Relaxed crystal structures

Tl3TiF6 (Immm), relaxed in r2SCAN+U:
{"group": "Immm", "cell": {"a": 5.97, "b": 7.055, "c": 9.307}, "sites": [["Tl", "2a", 0, 0, 0], ["Tl", "4j", 0.5, 0, 0.2869], ["Ti", "2c", 0.5, 0.5, 0], ["F", "4i", 0, 0, 0.2856], ["F", "8n", 0.2519, 0.3158, 0]]}

TiF3 (C2/c), relaxed in r2SCAN+U:
{"group": "C2/c", "cell": {"a": 8.955, "b": 5.312, "c": 5.487, "beta": 122.09}, "sites": [["Ti", "4c", 0.25, 0.25, 0], ["F", "4e", 0, 0.6457, 0.25], ["F", "8f", 0.2007, 0.0511, 0.2444]]}

CsTiF4 (P4/mmm), relaxed in HSE06:
{"group": "P4/mmm", "cell": {"a": 4.035, "c": 6.647}, "sites": [["Cs", "1d", 0.5, 0.5, 0.5], ["Ti", "1a", 0, 0, 0], ["F", "2f", 0, 0.5, 0], ["F", "2g", 0, 0, 0.2855]]}

CuTiF6 (P21/c), relaxed in r2SCAN+U:
{"group": "P2_1/c", "cell": {"a": 7.896, "b": 4.864, "c": 5.356, "beta": 97.11}, "sites": [["Cu", "2a", 0, 0, 0], ["Ti", "2b", 0.5, 0, 0], ["F", "4e", 0.0681, 0.2156, 0.2905], ["F", "4e", 0.426, 0.3056, 0.1912], ["F", "4e", 0.7043, 0.1586, 0.0053]]}

TlCuTiF7 (P21), relaxed in r2SCAN+U:
{"group": "P2_1", "cell": {"a": 5.482, "b": 5.281, "c": 9.748, "beta": 84.32}, "sites": [["Tl", "2a", 0.3286, 0.781, 0.2408], ["Ti", "2a", 0.8594, 0.2123, 0.1342], ["Cu", "2a", 0.2478, 0.3389, 0.5052], ["F", "2a", 0.0736, -0.0157, 0.0016], ["F", "2a", 0.8203, 0.934, 0.2506], ["F", "2a", 0.6699, 0.413, 0.2464], ["F", "2a", 0.148, 0.2944, 0.2075], ["F", "2a", 0.6144, 0.1038, 1.0345], ["F", "2a", 0.0009, 0.0862, 0.5128], ["F", "2a", 0.5042, 0.0935, 0.4942]]}

TlAgTiF7 (P21), relaxed in r2SCAN+U:
{"group": "P2_1", "cell": {"a": 5.903, "b": 5.326, "c": 9.741, "beta": 83.79}, "sites": [["Tl", "2a", 0.3605, 0.775, 0.2276], ["Ti", "2a", 0.8779, 0.222, 0.1367], ["Ag", "2a", 0.2466, 0.2395, 0.5049], ["F", "2a", 0.0653, 1.0101, -0.0077], ["F", "2a", 0.8428, 0.934, 0.2371], ["F", "2a", 0.705, 0.4187, 0.2564], ["F", "2a", 0.1497, 0.2977, 0.2069], ["F", "2a", 0.6353, 0.1395, 0.0408], ["F", "2a", 0.0691, -0.0874, 0.4795], ["F", "2a", 0.5593, 0.0604, 0.486]]}

TlCuTiF7 (P-1), relaxed in r2SCAN+U:
{"group": "P-1", "cell": {"a": 5.495, "b": 5.301, "c": 9.876, "alpha": 103.08, "beta": 93.5, "gamma": 89}, "sites": [["Tl", "2i", 0.6866, 0.0897, 0.234], ["Ti", "2i", 0.164, 0.4764, 0.1371], ["Cu", "2i", 0.2479, 0.2515, 0.4991], ["F", "2i", 1.0954, 0.7088, 0.0073], ["F", "2i", 0.3764, 0.2792, 0.0213], ["F", "2i", 0.1807, 0.2283, 0.2425], ["F", "2i", 0.3835, 0.693, 0.2387], ["F", "2i", 0.8963, 0.6185, 0.233], ["F", "1b", 0, 0, 0.5], ["F", "1f", 0.5, 0, 0.5], ["F", "1g", 0, 0.5, 0.5], ["F", "1h", 0.5, 0.5, 0.5]]}
